Relaxed structures: I4/mcm Zr2Ni(110) on P6/mmm TaB2(0001)

1 cell of Zr2Ni(110) on 3 of TaB2(0001), with [1-11] along [1-100]; the film is strained by +2.0% and +1.4% in the plane and −1.8% along its normal. The learned potential PET-MAD placed the film on the substrate, for up to three pairs of terminations. DFT then relaxed up to 6 Å on each side of the interface, with the rest of the substrate held and the rest of the film rigid, and the same atoms of each slab alone.

The interface (24 B, 6 Ni, 12 Ta and 12 Zr atoms), relaxed in r2SCAN+rVV10:
54
Lattice="0 5.3381 0 -4.623 -2.6691 0 0 0 38.4" pbc="T T F"
Ta -3.084 -0.001 6.824
Ta -0.002 -0.001 6.824
Ta -1.543 2.668 6.824
B -3.083 -1.779 8.377
B -1.543 -0.891 8.377
B -1.542 0.89 8.377
B -3.084 1.778 8.377
B -0.002 1.778 8.377
B -0.002 3.559 8.377
Ta -3.082 -0.001 10.042
Ta -1.541 2.668 10.042
Ta 0 5.337 10.042
B -3.082 -1.779 11.699
B -1.541 -0.89 11.699
B -1.541 0.89 11.699
B -3.082 1.779 11.699
B 0 1.779 11.699
B 0 3.559 11.699
Ta -3.082 0 13.354
Ta 0 0 13.354
Ta -1.541 2.669 13.354
B -3.083 -1.779 15.008
B -1.542 -0.886 15.007
B -4.62 0.889 15.009
B -1.541 0.887 15.007
B -3.087 1.78 15.009
B 0 1.779 15.008
Ta -3.083 -0.002 16.633
Ta -0.001 0.003 16.633
Ta -1.542 2.669 16.615
B -1.544 0.907 18.321
B -3.066 1.788 18.317
B -0.015 1.788 18.319
B -3.07 3.551 18.319
B -0.018 3.551 18.317
B -1.54 4.431 18.321
Zr -3.088 0.004 19.982
Zr -4.62 2.665 19.983
Zr -1.543 2.669 20.296
Ni -3.854 -1.338 22.122
Ni -1.542 -0.004 22.125
Zr -3.851 1.324 22.772
Zr -0.766 1.327 24.294
Zr -2.299 3.962 24.286
Zr -3.846 1.312 25.747
Ni -3.847 -1.359 26.501
Ni -1.535 -0.024 26.5
Zr -1.535 2.645 27.261
Zr -3.092 0 28.782
Zr -4.605 2.617 28.781
Zr -1.538 2.648 30.193
Ni -3.853 -1.358 30.993
Ni -1.534 -0.024 30.993
Zr -3.845 1.308 31.616

The strained slab of I4/mcm Zr2Ni(110) alone (6 Ni and 12 Zr atoms), relaxed in r2SCAN+rVV10:
18
Lattice="0 5.3381 0 -4.623 -2.6691 0 0 0 25.6" pbc="T T F"
Zr -3.156 0.06 7.039
Zr -4.566 2.57 7.039
Zr -1.549 2.65 8.186
Ni -1.548 -0.02 9.05
Ni -3.859 -1.355 9.064
Zr -3.859 1.314 9.839
Zr -0.791 1.336 11.277
Zr -2.303 3.96 11.277
Zr -3.858 1.313 12.769
Ni -3.859 -1.358 13.523
Ni -1.547 -0.023 13.522
Zr -1.547 2.646 14.283
Zr -3.104 0.001 15.803
Zr -4.617 2.618 15.803
Zr -1.55 2.648 17.215
Ni -3.865 -1.357 18.015
Ni -1.546 -0.024 18.015
Zr -3.857 1.309 18.638
